Relaxed crystal structures

MgVO2 (R-3m), relaxed in HSE06:
{"group": "R-3m", "cell": {"a": 2.979, "c": 14.946}, "sites": [["V", "3a", 0, 0, 0], ["Mg", "3b", 0, 0, 0.5], ["O", "6c", 0, 0, 0.2461]]}

Mg5VO6 (P-3m1), relaxed in r2SCAN:
{"group": "P-3m1", "cell": {"a": 2.971, "c": 14.712}, "sites": [["V", "1a", 0, 0, 0], ["O", "2d", "1/3", "2/3", 0.0893], ["Mg", "2d", "2/3", "1/3", 0.1699], ["O", "2c", 0, 0, 0.2525], ["Mg", "2d", "1/3", "2/3", 0.335], ["O", "2d", "2/3", "1/3", 0.4175], ["Mg", "1b", 0, 0, 0.5]]}

Mg5TiO6 (P-3m1), relaxed in r2SCAN:
{"group": "P-3m1", "cell": {"a": 2.959, "c": 14.886}, "sites": [["Ti", "1a", 0, 0, 0], ["O", "2d", "1/3", "2/3", 0.0937], ["Mg", "2d", "2/3", "1/3", 0.1733], ["O", "2c", 0, 0, 0.255], ["Mg", "2d", "1/3", "2/3", 0.3367], ["O", "2d", "2/3", "1/3", 0.4183], ["Mg", "1b", 0, 0, 0.5]]}

Mg5TiO6 (P31m), no spin, relaxed in r2SCAN:
{"group": "P31m", "cell": {"a": 5.124, "c": 14.839}, "sites": [["Ti", "3c", 0.2904, 0, 0], ["O", "1a", 0, 0, 0.1009], ["O", "2b", "1/3", "2/3", 0.0882], ["Mg", "3c", 0.6627, 0, 0.1722], ["O", "3c", 0.3353, 0, 0.2546], ["Mg", "1a", 0, 0, 0.3356], ["Mg", "2b", "1/3", "2/3", 0.3364], ["O", "3c", 0.6669, 0, 0.4184], ["Mg", "3c", 0.3331, 0, 0.5], ["O", "1a", 0, 0, 0.5824], ["O", "2b", "1/3", "2/3", 0.5822], ["Mg", "3c", 0.6659, 0, 0.6638], ["O", "3c", 0.3334, 0, 0.7461], ["Mg", "1a", 0, 0, 0.8252], ["Mg", "2b", "1/3", "2/3", 0.8292], ["O", "3c", 0.6655, 0, 0.908]]}

Mg5VO6 (R-3m), relaxed in r2SCAN:
{"group": "R-3m", "cell": {"a": 2.953, "c": 44.843}, "sites": [["V", "3a", 0, 0, 0], ["O", "6c", 0, 0, 0.3029], ["Mg", "6c", 0, 0, 0.0582], ["O", "6c", 0, 0, 0.4186], ["Mg", "6c", 0, 0, 0.2209], ["O", "6c", 0, 0, 0.1395], ["Mg", "3b", 0, 0, 0.5]]}

MgVO2 (P21/c), relaxed in r2SCAN:
{"group": "P2_1/c", "cell": {"a": 2.901, "b": 5.045, "c": 10.701, "beta": 104.69}, "sites": [["Mg", "2a", 0, 0, 0], ["Mg", "2d", 0.5, 0, 0.5], ["V", "4e", 0.208, 0.1642, 0.7472], ["O", "4e", 0.1139, 0.6657, 0.1158], ["O", "4e", 0.3993, 0.6671, 0.3846]]}

Mg5VO6 (P4/mmm), relaxed in r2SCAN:
{"group": "P4/mmm", "cell": {"a": 2.987, "c": 12.67}, "sites": [["V", "1a", 0, 0, 0], ["O", "1c", 0.5, 0.5, 0], ["O", "2g", 0, 0, 0.17], ["Mg", "2h", 0.5, 0.5, 0.1679], ["Mg", "2g", 0, 0, 0.3347], ["O", "2h", 0.5, 0.5, 0.3344], ["O", "1b", 0, 0, 0.5], ["Mg", "1d", 0.5, 0.5, 0.5]]}
